Relaxed surfaces of NbSeTe (Imm2)

Miller indices refer to the conventional cell with roughly a = 3.5 Å, b = 14.4 Å, c = 6.1 Å. A slab's termination, or an adsorbate's site, needn't be the most stable one. Unless it was free, the lattice is the bulk crystal's, which may come from another functional.

A (010) slab (4 Nb, 4 Se and 4 Te atoms), relaxed in PBEsol:
12
Lattice="3.5156 0 0 0 6.1331 0 0 0 25.5957" pbc="T T F"
Te 0 2.026 7.354
Se 1.758 5.123 7.503
Nb 1.758 3.177 9.194
Nb 0 6.022 9.191
Se 1.758 5.124 10.859
Te 0 2.029 11.014
Te 1.758 5.096 14.582
Se 0 2.058 14.737
Nb 0 0.11 16.402
Nb 1.758 2.956 16.404
Se 0 2.057 18.093
Te 1.758 5.093 18.241
